Relaxed point defects in W (Im-3m)

Each is one defect in a periodic cell, named by the atoms that it adds and removes. Nearby atoms may have rearranged, and its site needn't be the most stable one. Unless it was free, the lattice is the bulk crystal's, which may come from another functional.

Te in place of one W atom (TeW53), relaxed in r2SCAN:
54
Lattice="0 0 -9.5066 0 9.5066 0 9.5066 0 0" pbc="T T T"
W 1.612 1.612 -7.894
W 4.753 1.592 -7.915
W 7.894 1.612 -7.894
W 1.592 4.753 -7.915
W 4.753 4.753 -7.927
W 7.915 4.753 -7.915
W 1.612 7.894 -7.894
W 4.753 7.915 -7.915
W 7.894 7.894 -7.894
W 0 0 -6.305
W 3.172 0 -6.334
W 6.334 0 -6.334
W 0 3.172 -6.334
W 3.17 3.17 -6.337
W 6.337 3.17 -6.337
W 0 6.334 -6.334
W 3.17 6.337 -6.337
W 6.337 6.337 -6.337
W 1.592 1.592 -4.753
W 4.753 1.58 -4.753
W 7.915 1.592 -4.753
W 1.58 4.753 -4.753
W 4.753 4.753 -4.753
W 7.927 4.753 -4.753
W 1.592 7.915 -4.753
W 4.753 7.927 -4.753
W 7.915 7.915 -4.753
W 0 0 -3.202
W 3.172 0 -3.172
W 6.334 0 -3.172
W 0 3.172 -3.172
W 3.17 3.17 -3.17
W 6.337 3.17 -3.17
W 0 6.334 -3.172
W 3.17 6.337 -3.17
W 6.337 6.337 -3.17
W 1.612 1.612 -1.612
W 4.753 1.592 -1.592
W 7.894 1.612 -1.612
W 1.592 4.753 -1.592
W 4.753 4.753 -1.58
W 7.915 4.753 -1.592
W 1.612 7.894 -1.612
W 4.753 7.915 -1.592
W 7.894 7.894 -1.612
Te 0 0 0
W 3.202 0 0
W 6.305 0 0
W 0 3.202 0
W 3.172 3.172 0
W 6.334 3.172 0
W 0 6.305 0
W 3.172 6.334 0
W 6.334 6.334 0
